Relaxed point defects in AgZn2GaS4 (I-42m)

Each is one defect in a periodic cell, named by the atoms that it adds and removes. Nearby atoms may have rearranged, and its site needn't be the most stable one. Unless it was free, the lattice is the bulk crystal's, which may come from another functional.

One S vacancy (Ag6Ga6S23Zn12, charge +2), relaxed in r2SCAN:
47
Lattice="2.7765 -8.3295 -5.3195 2.7765 8.3295 -5.3195 8.3295 -2.7765 5.3195" pbc="T T T"
Zn 5.617 -2.819 -7.982
S 4.354 -1.197 -6.785
S 6.847 -4.3 -6.703
S 9.839 -1.371 -6.701
S 4.185 4.266 -6.699
Ga 5.532 -5.567 -5.355
Ag 8.316 -2.839 -5.332
Ag 2.848 -2.712 -5.349
Ga 5.205 -0.337 -4.949
S 12.411 -1.265 -3.984
S 9.802 1.224 -3.976
S 6.783 4.236 -3.969
S 4.279 6.844 -3.974
S 6.84 -6.751 -3.902
S 4.33 -4.214 -3.946
S 9.857 -4.233 -3.939
S 6.877 -1.324 -3.916
S 4.199 1.303 -3.89
Zn 5.993 -8.645 -3.058
Zn 2.472 -5.108 -3.065
Zn 11.076 -2.699 -2.672
Zn 11.047 2.781 -2.694
Zn 8.352 5.481 -2.688
Zn 8.41 -5.521 -2.649
Zn 5.587 -2.781 -2.569
Zn 2.689 -0.012 -2.604
Zn 8.323 0.031 -2.612
Zn 5.585 2.751 -2.617
S 9.648 -7.021 -1.372
S 7.089 -4.066 -1.389
S 4.056 -1.49 -1.375
S 9.603 -1.48 -1.377
S 1.446 1.494 -1.363
S 9.612 4.038 -1.382
S 7.03 1.47 -1.338
Ga 8.331 -8.335 -0.075
Ga 2.755 -2.799 -0.054
Ga 8.338 -2.762 0.014
Ag 11.048 -0.009 0.009
Ga 8.34 2.772 0.016
Ag 11.085 5.525 -0.026
Ag 5.498 0.006 0.066
Ag 5.8 -5.309 0.276
S 9.618 -4.084 1.368
S 7.032 -1.496 1.384
S 9.633 1.508 1.404
Zn 8.324 0.007 2.642

One S vacancy (Ag6Ga6S23Zn12, charge -2), relaxed in r2SCAN:
47
Lattice="2.7765 -8.3295 -5.3195 2.7765 8.3295 -5.3195 8.3295 -2.7765 5.3195" pbc="T T T"
Zn 5.549 -2.654 -7.957
S 9.744 -1.152 -6.833
S 4.355 4.144 -6.788
S 6.897 -4.165 -6.727
S 4.442 -1.101 -6.641
Ag 7.582 2.018 -5.828
Ga 5.618 -5.445 -5.368
Ag 2.847 -2.619 -5.418
Ag 13.835 -2.791 -5.298
Ag 8.385 -2.631 -5.318
Ga 11.06 -0.008 -5.346
Ag 2.866 2.784 -5.295
Ga 5.491 5.478 -5.32
Ga 5.881 0.284 -5.139
S 6.945 -6.757 -4.06
S 6.881 4.144 -4.067
S 4.287 -4.183 -4.027
S 9.709 1.31 -4.036
S 9.856 -4.198 -3.911
S 12.4 -1.223 -3.932
S 4.304 6.871 -3.941
S 4.179 1.266 -3.771
S 6.854 -1.402 -3.739
Zn 5.181 -7.776 -2.75
Zn 3.32 -5.975 -2.75
Zn 11.097 2.646 -2.669
Zn 5.538 2.781 -2.675
Zn 8.217 5.552 -2.701
Zn 8.33 -5.495 -2.65
Zn 5.572 -2.886 -2.554
Zn 11.208 -2.745 -2.6
Zn 8.378 -0.059 -2.641
Zn 2.72 -0.015 -2.566
S 9.625 -7.003 -1.36
S 7.077 1.497 -1.373
S 9.594 4.053 -1.414
S 4.029 -1.546 -1.341
S 9.629 -1.538 -1.295
S 1.461 1.552 -1.332
S 6.954 -4.245 -1.218
Ga 8.29 -2.852 0.026
Ag 5.585 -0.062 -0.048
Ga 8.326 2.801 0.019
S 9.596 -4.1 1.429
S 7.052 -1.504 1.409
S 9.644 1.533 1.393
Zn 8.327 0.044 2.669

One S vacancy (Ag6Ga6S23Zn12, charge +1, atomic moments summing to 0.5 μB), loosely relaxed in r2SCAN:
47
Lattice="2.7765 -8.3295 -5.3195 2.7765 8.3295 -5.3195 8.3295 -2.7765 5.3195" pbc="T T T"
Zn 5.538 -2.766 -7.941
S 6.821 -4.266 -6.68
S 9.842 -1.383 -6.687
S 4.338 -1.207 -6.702
S 4.171 4.26 -6.671
Ga 5.519 -5.568 -5.357
Ga 5.533 5.528 -5.353
Ag 8.279 -2.796 -5.275
Ag 2.838 -2.726 -5.349
Ga 5.67 0.134 -5.329
Ag 2.744 2.722 -5.249
S 12.407 -1.278 -3.966
S 9.787 1.219 -3.952
S 6.776 4.222 -3.951
S 4.277 6.841 -3.952
S 6.839 -6.763 -3.905
S 4.305 -4.245 -3.932
S 9.84 -4.244 -3.936
S 6.845 -1.281 -3.919
S 4.256 1.28 -3.902
Zn 5.964 -8.625 -3.01
Zn 2.492 -5.17 -2.986
Zn 2.757 -0.015 -2.678
Zn 11.05 2.777 -2.689
Zn 8.348 5.469 -2.687
Zn 8.389 -5.511 -2.631
Zn 11.119 -2.777 -2.632
Zn 5.568 -2.726 -2.634
Zn 8.305 -0.05 -2.618
Zn 5.51 2.738 -2.617
S 9.628 -7.042 -1.37
S 7.035 -4.063 -1.392
S 4.04 -1.497 -1.369
S 9.626 -1.512 -1.36
S 1.466 1.47 -1.389
S 7.029 1.466 -1.359
S 9.606 4.027 -1.371
Ga 8.319 -8.341 -0.043
Ga 8.327 -2.78 0.003
Ag 5.503 0.005 0.05
Ga 8.31 2.751 0.016
Ag 11.097 5.527 -0.023
Ag 5.702 -5.41 0.205
S 9.604 -4.091 1.37
S 7.025 -1.506 1.384
S 9.619 1.504 1.402
Zn 8.323 -0.003 2.646

One S vacancy (Ag6Ga6S23Zn12, charge -1, atomic moments summing to 0.6 μB), relaxed in r2SCAN:
47
Lattice="2.7765 -8.3295 -5.3195 2.7765 8.3295 -5.3195 8.3295 -2.7765 5.3195" pbc="T T T"
Ag 5.535 -0.004 -10.587
Zn 5.565 -2.683 -7.957
S 9.815 -1.242 -6.767
S 6.878 -4.208 -6.708
S 4.393 -1.149 -6.651
S 4.296 4.231 -6.748
Ag 7.546 1.982 -5.98
Ag 2.836 -2.686 -5.378
Ga 5.594 -5.503 -5.342
Ag 8.366 -2.704 -5.295
Ga 11.101 0.001 -5.312
Ga 5.783 0.224 -5.262
Ag 2.812 2.79 -5.304
Ga 5.535 5.525 -5.301
S 9.682 1.325 -4.083
S 6.895 4.124 -4.094
S 6.911 -6.79 -3.999
S 4.295 -4.213 -3.985
S 9.85 -4.222 -3.9
S 12.436 -1.216 -3.878
S 4.221 1.289 -3.851
S 4.338 6.9 -3.887
S 6.846 -1.333 -3.835
Zn 8.353 -0.022 -2.661
Zn 11.059 2.712 -2.724
Zn 5.548 2.79 -2.678
Zn 8.287 5.498 -2.728
Zn 5.484 -8.047 -2.58
Zn 3.048 -5.641 -2.573
Zn 8.32 -5.499 -2.626
Zn 5.596 -2.831 -2.593
Zn 11.171 -2.744 -2.609
Zn 2.756 -0.006 -2.619
S 9.629 -7.023 -1.363
S 4.046 -1.518 -1.36
S 7.071 1.513 -1.375
S 9.622 4.058 -1.386
S 6.95 -4.195 -1.25
S 9.609 -1.51 -1.335
S 1.479 1.515 -1.348
Ga 8.29 -2.826 0.003
Ag 5.578 -0.02 -0.041
Ga 8.333 2.796 0.025
S 9.609 -4.078 1.396
S 7.046 -1.495 1.388
S 9.642 1.527 1.406
Zn 8.332 0.014 2.668

One Zn vacancy (Ag6Ga6S24Zn11, charge -2), relaxed in r2SCAN:
47
Lattice="2.7765 -8.3295 -5.3195 2.7765 8.3295 -5.3195 8.3295 -2.7765 5.3195" pbc="T T T"
Zn 5.56 -2.753 -7.987
Zn 8.279 0.043 -7.915
S 6.775 1.283 -6.753
S 4.313 4.269 -6.765
S 6.854 -4.28 -6.725
S 4.241 -1.316 -6.694
S 9.811 -1.282 -6.719
Ga 5.612 -0.002 -5.378
Ag 8.262 2.714 -5.387
Ag 2.855 2.827 -5.383
Ga 5.47 5.551 -5.375
Ga 5.542 -5.493 -5.273
Ag 2.824 -2.855 -5.254
Ag 8.331 -2.778 -5.329
Ag 13.831 -2.692 -5.273
Ga 11.114 -0.075 -5.256
S 4.292 1.273 -3.96
S 6.834 4.296 -3.981
S 6.854 -6.851 -3.944
S 4.276 -4.326 -3.885
S 9.802 -4.29 -3.92
S 6.846 -1.294 -3.924
S 12.384 -1.244 -3.871
S 9.819 1.319 -3.947
S 4.262 6.869 -3.945
Zn 5.52 -2.825 -2.72
Zn 11.134 -2.746 -2.709
Zn 2.797 0.001 -2.671
Zn 8.356 0.006 -2.688
Zn 5.568 2.789 -2.71
Zn 8.3 5.554 -2.669
Zn 8.315 -5.595 -2.629
Zn 11.142 2.757 -2.584
S 7.045 -4.069 -1.368
S 4.073 -1.488 -1.382
S 9.614 -1.485 -1.365
S 1.519 1.501 -1.382
S 7.051 1.497 -1.398
S 9.598 4.081 -1.37
S 9.604 -7.075 -1.346
Ga 8.339 -2.786 0.001
Ag 5.562 -0.003 -0.011
Ga 8.323 2.781 0.005
S 9.62 -4.061 1.38
S 7.052 -1.492 1.386
S 9.618 1.484 1.373
Zn 8.332 0.002 2.688

One Ga vacancy (Ag6Ga5S24Zn12, charge -3), relaxed in r2SCAN:
47
Lattice="2.7765 -8.3295 -5.3195 2.7765 8.3295 -5.3195 8.3295 -2.7765 5.3195" pbc="T T T"
Ag 5.537 -0.013 -10.589
Zn 5.447 -2.702 -7.93
S 6.83 -4.224 -6.702
S 9.809 -1.264 -6.742
S 4.334 -1.202 -6.702
S 6.766 1.209 -6.708
S 4.273 4.24 -6.714
Ag 2.843 -2.676 -5.443
Ag 8.233 2.669 -5.414
Ga 5.548 -5.48 -5.319
Ga 11.083 -0.009 -5.32
Ga 5.551 5.526 -5.318
Ag 8.248 -2.661 -5.247
Ag 2.887 2.692 -5.214
S 6.864 -6.814 -3.99
S 9.795 -4.254 -3.989
S 4.273 -4.204 -3.944
S 12.372 -1.258 -3.939
S 6.776 -1.222 -3.932
S 4.334 1.2 -3.928
S 9.803 1.273 -3.929
S 6.839 4.241 -3.931
S 4.284 6.813 -3.944
Zn 8.333 -5.537 -2.677
Zn 5.664 -2.712 -2.691
Zn 8.282 -0.144 -2.694
Zn 2.852 0.101 -2.677
Zn 5.428 2.711 -2.698
Zn 11.11 2.747 -2.659
Zn 8.301 5.548 -2.671
Zn 5.472 -8.213 -2.644
Zn 2.908 -5.609 -2.631
Zn 11.165 -2.874 -2.614
S 9.607 -7.037 -1.373
S 4.05 -1.524 -1.363
S 7.062 1.494 -1.409
S 9.606 4.055 -1.373
S 7.053 -4.107 -1.331
S 9.653 -1.516 -1.343
S 1.464 1.513 -1.338
Ag 5.574 -0.015 -0.052
Ga 8.37 -2.809 0.008
Ga 8.3 2.749 -0.003
S 9.614 1.465 1.346
S 9.636 -4.067 1.426
S 7.056 -1.503 1.38
Zn 8.333 0.012 2.664

One Ga vacancy (Ag6Ga5S24Zn12, charge -2, atomic moments summing to 0.7 μB), relaxed in r2SCAN:
47
Lattice="2.7765 -8.3295 -5.3195 2.7765 8.3295 -5.3195 8.3295 -2.7765 5.3195" pbc="T T T"
Ag 5.546 -0.002 -10.606
Zn 5.46 -2.697 -7.95
S 6.829 -4.221 -6.7
S 9.799 -1.262 -6.741
S 4.344 -1.192 -6.715
S 6.762 1.209 -6.727
S 4.27 4.222 -6.711
Ag 2.856 -2.671 -5.436
Ag 8.235 2.655 -5.411
Ga 5.55 -5.494 -5.319
Ag 8.225 -2.633 -5.256
Ga 11.079 0.001 -5.328
Ga 5.542 5.516 -5.316
Ag 2.894 2.662 -5.216
S 6.86 -6.82 -3.985
S 4.268 -4.21 -3.952
S 9.785 -4.232 -3.986
S 12.373 -1.256 -3.961
S 4.28 6.815 -3.955
S 6.757 -1.199 -3.893
S 4.371 1.179 -3.903
S 9.798 1.276 -3.925
S 6.838 4.232 -3.935
Zn 5.473 -8.23 -2.664
Zn 2.88 -5.613 -2.657
Zn 8.332 -5.545 -2.679
Zn 5.626 -2.729 -2.672
Zn 8.297 -0.102 -2.656
Zn 2.852 0.068 -2.654
Zn 5.463 2.73 -2.672
Zn 11.112 2.748 -2.653
Zn 8.299 5.546 -2.672
Zn 11.178 -2.851 -2.636
S 9.615 -7.03 -1.375
S 4.051 -1.529 -1.356
S 1.478 1.51 -1.358
S 7.059 1.495 -1.391
S 9.609 4.06 -1.377
S 7.038 -4.104 -1.346
S 9.653 -1.527 -1.345
Ga 8.357 -2.813 0.014
Ag 5.571 -0.018 -0.037
Ga 8.311 2.765 -0.004
S 9.626 1.462 1.344
S 9.64 -4.069 1.421
S 7.051 -1.505 1.382
Zn 8.328 0.009 2.661

One interstitial S atom (Ag6Ga6S25Zn12, charge -2), loosely relaxed in r2SCAN:
49
Lattice="2.7765 -8.3295 -5.3195 2.7765 8.3295 -5.3195 8.3295 -2.7765 5.3195" pbc="T T T"
Zn 5.709 -2.708 -7.925
Zn 8.317 0.047 -7.914
Zn 5.59 2.814 -7.906
S 4.339 -1.224 -6.702
S 9.92 -1.231 -6.734
S 4.262 4.305 -6.689
S 6.846 -4.276 -6.605
S 6.848 1.318 -6.584
Ag 8.417 -2.712 -5.392
Ga 5.415 -5.556 -5.32
Ga 5.549 0.017 -5.253
Ag 2.935 -2.591 -5.237
S 6.586 -6.831 -3.964
S 6.829 -1.347 -3.958
S 4.151 1.253 -3.961
S 6.74 4.274 -3.978
S 4.234 -4.225 -3.899
S 9.93 -4.005 -3.902
S 12.482 -1.262 -3.861
S 9.827 1.202 -3.903
S 4.301 6.933 -3.927
Zn 8.532 -5.664 -2.782
Zn 8.3 -0.1 -2.658
Zn 5.384 2.786 -2.73
Zn 5.621 -2.859 -2.639
Zn 11.15 -2.647 -2.575
Zn 2.66 0.019 -2.649
Zn 11.016 2.762 -2.618
Zn 8.305 5.366 -2.616
S 7.182 1.714 -1.883
S 7.115 -4.211 -1.475
S 4.009 -1.537 -1.487
S 1.373 1.551 -1.456
S 9.556 -1.511 -1.277
S 9.592 3.991 -1.258
S 9.725 -6.961 -1.052
Ag 5.514 -0.021 -0.479
Ga 8.272 -2.936 0.016
Ga 2.76 -2.711 0.008
Ag 11.07 0.045 -0.038
Ga 8.406 -8.329 0.071
Ag 5.626 -5.507 0.079
Ga 8.227 2.656 0.137
S 6.823 1.18 1.126
S 9.603 -4.135 1.426
S 6.976 -1.829 1.393
S 9.885 1.608 1.458
Zn 8.24 0.147 2.585
Ag 8.306 -2.769 5.279

One interstitial S atom (Ag6Ga6S25Zn12, charge -1, atomic moments summing to 0.8 μB), loosely relaxed in r2SCAN:
49
Lattice="2.7765 -8.3295 -5.3195 2.7765 8.3295 -5.3195 8.3295 -2.7765 5.3195" pbc="T T T"
Zn 5.721 -2.706 -7.902
Zn 8.316 0.04 -7.933
S 4.328 -1.227 -6.705
S 9.897 -1.237 -6.736
S 4.277 4.3 -6.696
S 6.862 -4.292 -6.618
S 6.85 1.315 -6.621
Ag 8.394 -2.715 -5.386
Ga 5.434 -5.564 -5.346
Ag 2.901 -2.629 -5.274
Ga 5.556 0.019 -5.275
Ga 11.147 0.008 -5.262
S 6.634 -6.857 -3.999
S 6.824 -1.339 -3.961
S 4.177 1.264 -3.971
S 6.763 4.25 -3.965
S 4.24 -4.244 -3.929
S 9.916 -3.993 -3.893
S 12.465 -1.248 -3.889
S 9.812 1.247 -3.91
S 4.299 6.921 -3.938
Zn 8.458 -5.591 -2.768
Zn 5.587 -2.841 -2.666
Zn 8.317 -0.081 -2.7
Zn 2.699 0.013 -2.675
Zn 5.425 2.776 -2.73
Zn 2.812 -5.522 -2.609
Zn 11.157 -2.634 -2.575
Zn 11.046 2.759 -2.618
Zn 8.286 5.397 -2.616
S 7.078 1.57 -1.708
S 7.081 -4.173 -1.474
S 4.034 -1.516 -1.45
S 1.386 1.51 -1.449
S 9.558 -1.487 -1.299
S 9.568 3.978 -1.301
S 9.686 -6.957 -1.108
Ag 5.55 -0.052 -0.27
Ag 5.605 -5.512 0.044
Ga 8.288 -2.911 -0.013
Ga 2.762 -2.736 0.016
Ag 11.084 0.046 -0.042
Ag 11.053 5.536 -0.035
Ga 8.281 2.714 0.18
S 6.87 1.228 1.212
S 9.596 -4.117 1.414
S 6.949 -1.787 1.35
S 9.898 1.603 1.466
Zn 8.304 0.097 2.611

One interstitial Ag atom (Ag7Ga6S24Zn12, charge +1), relaxed in r2SCAN:
49
Lattice="2.7765 -8.3295 -5.3195 2.7765 8.3295 -5.3195 8.3295 -2.7765 5.3195" pbc="T T T"
Zn 5.67 -2.696 -7.912
S 6.848 -4.253 -6.669
S 4.279 -1.299 -6.689
S 9.8 -1.26 -6.695
S 6.829 1.288 -6.702
S 4.268 4.276 -6.703
Ag 2.803 2.783 -5.352
Ag 2.797 -8.309 -5.325
Ga 5.563 -5.547 -5.302
Ag 2.803 -2.803 -5.329
Ag 8.319 -2.737 -5.319
Ga 5.543 0.017 -5.33
Ga 11.107 -0.002 -5.316
Ag 8.312 2.756 -5.316
S 12.417 -1.269 -3.953
S 4.229 1.274 -3.957
S 6.811 4.251 -3.957
S 6.865 -6.832 -3.948
S 4.274 -4.274 -3.93
S 9.796 -4.223 -3.938
S 6.802 -1.286 -3.947
S 9.832 1.298 -3.943
S 4.294 6.878 -3.949
Zn 8.328 -0.015 -2.791
Zn 5.563 -8.291 -2.666
Zn 8.334 -5.553 -2.67
Zn 2.779 -5.545 -2.655
Zn 5.545 -2.785 -2.656
Zn 11.219 -2.828 -2.733
Zn 2.784 -0.025 -2.656
Zn 5.432 2.827 -2.737
Zn 11.106 2.772 -2.646
Zn 8.209 5.499 -2.596
S 9.617 -1.621 -1.46
S 7.036 1.611 -1.474
S 9.603 -7.034 -1.368
S 7.013 -4.111 -1.397
S 4.071 -1.501 -1.377
S 1.53 1.485 -1.377
S 9.637 4.103 -1.385
Ga 8.329 -2.927 0.002
Ga 2.771 -2.765 -0.004
Ag 5.53 -0.002 -0.013
Ag 8.332 -0.001 0.01
Ga 8.325 2.899 -0.003
S 9.652 -4.115 1.393
S 7.041 -1.62 1.459
S 9.632 1.621 1.464
Zn 8.34 0.003 2.794

One interstitial Zn atom (Ag6Ga6S24Zn13, charge +2), loosely relaxed in r2SCAN:
49
Lattice="2.7765 -8.3295 -5.3195 2.7765 8.3295 -5.3195 8.3295 -2.7765 5.3195" pbc="T T T"
Ag 5.544 0.001 -10.613
Zn 5.553 -2.774 -7.987
Zn 8.14 0.02 -7.956
S 6.857 -4.275 -6.735
S 4.269 -1.293 -6.721
S 9.844 -1.257 -6.718
S 6.811 1.331 -6.657
S 4.276 4.275 -6.712
Ga 5.539 -5.516 -5.4
Ag 8.265 -2.829 -5.275
Ga 5.527 0.001 -5.329
Ag 2.799 2.791 -5.342
Ga 5.554 5.544 -5.326
Ag 2.832 -2.707 -5.248
Ga 11.103 0.01 -5.179
S 4.277 -4.293 -3.97
S 9.853 -4.223 -3.964
S 6.853 -1.262 -3.969
S 4.248 1.279 -3.958
S 6.82 -6.792 -3.872
S 12.416 -1.292 -3.914
S 9.801 1.316 -3.909
S 6.824 4.244 -3.949
S 4.264 6.827 -3.948
Zn 8.333 -8.324 -2.9
Zn 2.775 -5.535 -2.653
Zn 8.332 -5.348 -2.663
Zn 5.547 -2.749 -2.73
Zn 2.794 -0.025 -2.707
Zn 8.315 0.002 -2.662
Zn 5.541 2.741 -2.693
Zn 11.119 -2.761 -2.632
Zn 11.115 2.773 -2.64
Zn 8.335 5.354 -2.64
S 9.597 -7.054 -1.39
S 6.986 -4.02 -1.375
S 4.05 -1.521 -1.412
S 9.618 -1.466 -1.385
S 1.526 1.42 -1.354
S 7.048 1.504 -1.392
S 9.649 4.03 -1.326
Ag 5.52 0.01 -0.172
Ga 8.362 -2.788 -0.074
Ag 5.567 -5.552 0.009
Ga 8.332 2.75 0.013
S 9.578 -4.052 1.363
S 7.061 -1.521 1.446
S 9.634 1.482 1.38
Zn 8.505 -0.029 2.684

One interstitial Zn atom (Ag6Ga6S24Zn13, charge +1, atomic moments summing to 0.7 μB), relaxed in r2SCAN:
49
Lattice="2.7765 -8.3295 -5.3195 2.7765 8.3295 -5.3195 8.3295 -2.7765 5.3195" pbc="T T T"
Zn 5.566 -2.766 -8.019
Zn 8.208 0.038 -7.951
S 4.284 -1.282 -6.75
S 6.823 -4.26 -6.746
S 4.267 4.269 -6.666
S 9.813 -1.292 -6.615
S 6.825 1.325 -6.648
Ga 5.481 -5.484 -5.385
Ag 2.789 -8.316 -5.31
Ag 8.251 -2.852 -5.269
Ag 2.855 -2.691 -5.285
Ga 5.527 -0.002 -5.327
Ga 11.116 0.012 -5.17
S 9.836 -4.265 -3.955
S 6.836 -1.27 -3.956
S 4.247 1.277 -3.952
S 6.772 -6.774 -3.948
S 4.233 -4.242 -3.944
S 12.443 -1.283 -3.907
S 9.81 1.318 -3.895
S 6.839 4.262 -3.931
S 4.286 6.858 -3.945
Zn 8.312 -8.338 -2.893
Zn 8.308 -5.441 -2.68
Zn 5.552 -2.765 -2.696
Zn 11.122 -2.77 -2.678
Zn 2.781 -0.022 -2.686
Zn 8.321 -0.012 -2.665
Zn 5.523 2.767 -2.688
Zn 2.781 -5.516 -2.626
Zn 11.132 2.774 -2.627
Zn 8.35 5.423 -2.635
S 7.023 -4.05 -1.391
S 4.055 -1.514 -1.4
S 9.633 -1.497 -1.42
S 1.49 1.461 -1.401
S 7.043 1.507 -1.418
S 9.618 -7.037 -1.325
S 9.647 4.043 -1.33
Ag 5.541 0.01 -0.172
Ga 8.402 -2.825 -0.056
Ag 5.579 -5.534 0.012
Ga 2.791 -2.773 0.009
Ag 11.093 -0.014 -0.016
Ga 8.321 2.75 -0.005
S 9.628 -4.099 1.377
S 7.084 -1.559 1.377
S 9.619 1.489 1.37
Zn 8.426 -0.023 2.641

One interstitial Ga atom (Ag6Ga7S24Zn12, charge +3), loosely relaxed in r2SCAN:
49
Lattice="2.7765 -8.3295 -5.3195 2.7765 8.3295 -5.3195 8.3295 -2.7765 5.3195" pbc="T T T"
Zn 5.543 -2.782 -7.99
Zn 5.542 2.779 -7.979
Zn 8.044 -0.021 -7.95
S 6.868 -4.284 -6.754
S 9.865 -1.255 -6.787
S 4.25 -1.316 -6.724
S 6.783 1.319 -6.653
S 4.27 4.257 -6.733
Ga 5.527 -5.506 -5.45
Ag 8.252 -2.85 -5.267
Ag 13.853 -2.8 -5.299
Ga 5.502 -0.016 -5.332
Ag 8.334 2.745 -5.323
Ag 2.81 2.777 -5.35
Ga 5.54 5.518 -5.342
Ag 2.841 -2.703 -5.2
Ga 11.092 0.001 -5.168
S 4.286 -4.326 -3.981
S 9.857 -4.218 -3.979
S 6.845 -1.28 -3.991
S 4.228 1.256 -3.959
S 6.814 4.214 -3.976
S 4.242 6.798 -3.972
S 12.415 -1.302 -3.934
S 9.786 1.301 -3.92
S 6.81 -6.805 -3.802
Ga 8.339 -8.356 -2.955
Zn 8.328 -5.272 -2.659
Zn 5.541 -2.756 -2.747
Zn 2.793 -0.062 -2.721
Zn 8.292 -0.013 -2.679
Zn 5.533 2.722 -2.721
Zn 11.111 2.747 -2.652
Zn 11.126 -2.763 -2.638
Zn 8.336 5.237 -2.647
S 9.569 -7.094 -1.465
S 6.952 -4.019 -1.362
S 4.05 -1.545 -1.413
S 9.619 -1.458 -1.406
S 7.03 1.483 -1.393
S 1.541 1.371 -1.339
S 9.655 3.98 -1.313
Ag 5.37 0.123 -0.218
Ga 8.374 -2.793 -0.126
Ga 8.317 2.718 0.019
S 9.544 -4.052 1.345
S 9.647 1.467 1.367
S 7.055 -1.541 1.513
Zn 8.596 -0.061 2.669

One interstitial Ga atom (Ag6Ga7S24Zn12, charge +1), relaxed in r2SCAN:
49
Lattice="2.7765 -8.3295 -5.3195 2.7765 8.3295 -5.3195 8.3295 -2.7765 5.3195" pbc="T T T"
Zn 5.538 -2.776 -7.944
Zn 8.278 -0.015 -7.889
Zn 5.589 2.777 -7.938
S 6.843 -4.259 -6.681
S 4.284 -1.277 -6.673
S 4.309 4.254 -6.653
S 9.852 -1.323 -6.588
S 6.867 1.305 -6.642
Ag 2.816 -8.262 -5.258
Ga 5.505 -5.496 -5.324
Ag 8.31 -2.804 -5.263
Ga 5.565 0.007 -5.298
Ga 5.553 5.568 -5.276
Ga 11.141 0.007 -5.248
S 6.807 -6.73 -3.892
S 9.848 -4.257 -3.911
S 4.237 -4.243 -3.939
S 6.869 -1.259 -3.922
S 12.422 -1.275 -3.878
S 4.272 1.31 -3.946
S 9.856 1.305 -3.905
S 6.872 4.249 -3.902
S 4.239 6.839 -3.896
Zn 2.717 0.035 -2.76
Zn 5.598 -2.792 -2.727
Zn 8.399 -0.025 -2.658
Zn 5.542 2.798 -2.665
Zn 8.379 -5.511 -2.614
Zn 11.132 -2.774 -2.622
Zn 11.165 2.752 -2.624
Zn 8.398 5.362 -2.436
S 4.013 -1.526 -1.531
S 9.604 -7.067 -1.372
S 7.031 -4.057 -1.384
S 1.508 1.485 -1.373
S 7.163 1.558 -1.438
S 9.629 -1.507 -1.349
S 9.732 3.988 -1.235
Ag 5.104 0.592 -0.688
Ag 11.106 -5.561 -0.042
Ag 5.599 -5.546 0.04
Ga 8.343 -2.814 -0.013
Ag 11.098 0.018 -0.005
Ga 8.364 2.751 0.097
Ga 4.715 -1.09 1.201
S 9.618 -4.103 1.352
S 9.634 1.454 1.439
S 7.126 -1.604 1.497
Zn 8.336 0.001 2.703

One interstitial Ga atom (Ag6Ga7S24Zn12, charge +2, atomic moments summing to 0.7 μB), loosely relaxed in r2SCAN:
49
Lattice="2.7765 -8.3295 -5.3195 2.7765 8.3295 -5.3195 8.3295 -2.7765 5.3195" pbc="T T T"
Zn 5.553 -2.779 -8.004
Zn 8.11 0.007 -7.95
Zn 5.541 2.789 -7.961
S 6.837 -4.273 -6.744
S 4.268 -1.298 -6.743
S 9.844 -1.284 -6.706
S 4.258 4.253 -6.694
S 6.794 1.317 -6.643
Ga 5.472 -5.464 -5.403
Ag 8.267 -2.833 -5.293
Ag 13.874 -2.783 -5.308
Ag 2.82 -2.731 -5.311
Ga 5.509 -0.018 -5.32
Ag 8.342 2.762 -5.308
Ga 5.545 5.528 -5.326
Ga 11.099 0.003 -5.175
S 4.224 -4.255 -3.959
S 9.846 -4.241 -3.984
S 6.846 -1.284 -3.974
S 6.814 4.227 -3.954
S 4.258 6.822 -3.961
S 6.702 -6.715 -3.872
S 12.425 -1.298 -3.926
S 4.226 1.252 -3.945
S 9.792 1.295 -3.903
Ga 8.32 -8.37 -3.015
Zn 8.307 -5.354 -2.698
Zn 5.553 -2.763 -2.719
Zn 11.124 -2.774 -2.667
Zn 2.778 -0.061 -2.695
Zn 8.317 -0.041 -2.663
Zn 5.517 2.736 -2.702
Zn 8.36 5.299 -2.661
Zn 11.12 2.751 -2.647
S 9.576 -7.076 -1.408
S 6.99 -4.048 -1.376
S 4.052 -1.544 -1.4
S 9.631 -1.507 -1.401
S 1.521 1.418 -1.361
S 7.045 1.488 -1.414
S 9.658 4 -1.32
Ag 5.387 0.134 -0.241
Ga 8.404 -2.851 -0.082
Ag 11.107 -0.022 -0.017
Ga 8.322 2.728 0.004
S 9.612 -4.116 1.351
S 7.141 -1.631 1.444
S 9.627 1.47 1.373
Zn 8.513 -0.069 2.647

S in place of one Ag atom (Ag5Ga6S25Zn12, charge +1), loosely relaxed in r2SCAN:
48
Lattice="2.7765 -8.3295 -5.3195 2.7765 8.3295 -5.3195 8.3295 -2.7765 5.3195" pbc="T T T"
Zn 5.503 -2.805 -8.017
S 4.261 -1.276 -6.766
S 9.819 -1.298 -6.754
S 6.816 -4.284 -6.741
S 6.81 1.277 -6.695
S 4.247 4.241 -6.715
Ag 8.321 -2.772 -5.369
Ga 5.575 5.468 -5.354
Ag 2.791 -2.724 -5.338
Ga 5.512 -0.007 -5.328
Ag 8.344 2.749 -5.331
Ga 5.611 -5.465 -5.235
S 3.218 -7.809 -4.967
S 9.811 -4.281 -4.012
S 6.826 -1.295 -3.986
S 12.395 -1.185 -4.003
S 4.325 6.785 -3.963
S 6.854 -6.821 -3.915
S 4.268 -4.201 -3.932
S 4.206 1.256 -3.913
S 9.81 1.253 -3.945
S 6.832 4.208 -3.943
Zn 5.542 -8.311 -2.655
Zn 8.339 -5.495 -2.676
Zn 11.078 -2.825 -2.726
Zn 5.583 -2.749 -2.653
Zn 2.805 -0.171 -2.717
Zn 8.297 -0.028 -2.689
Zn 5.552 2.724 -2.656
Zn 2.824 -5.506 -2.643
Zn 11.029 2.766 -2.616
Zn 8.335 5.44 -2.62
S 9.608 -6.989 -1.383
S 7.039 -4.056 -1.379
S 9.625 -1.513 -1.429
S 7.005 1.418 -1.382
S 4.079 -1.518 -1.343
S 9.621 4.035 -1.316
S 1.441 1.5 -1.237
Ga 8.266 -8.282 -0.098
Ga 8.317 2.727 -0.055
Ga 8.347 -2.779 -0.015
Ag 11.09 -0.03 -0.026
Ag 5.543 -0.028 0.059
S 9.571 -4.104 1.39
S 7.023 -1.558 1.395
S 9.587 1.431 1.373
Zn 8.169 0.045 2.572
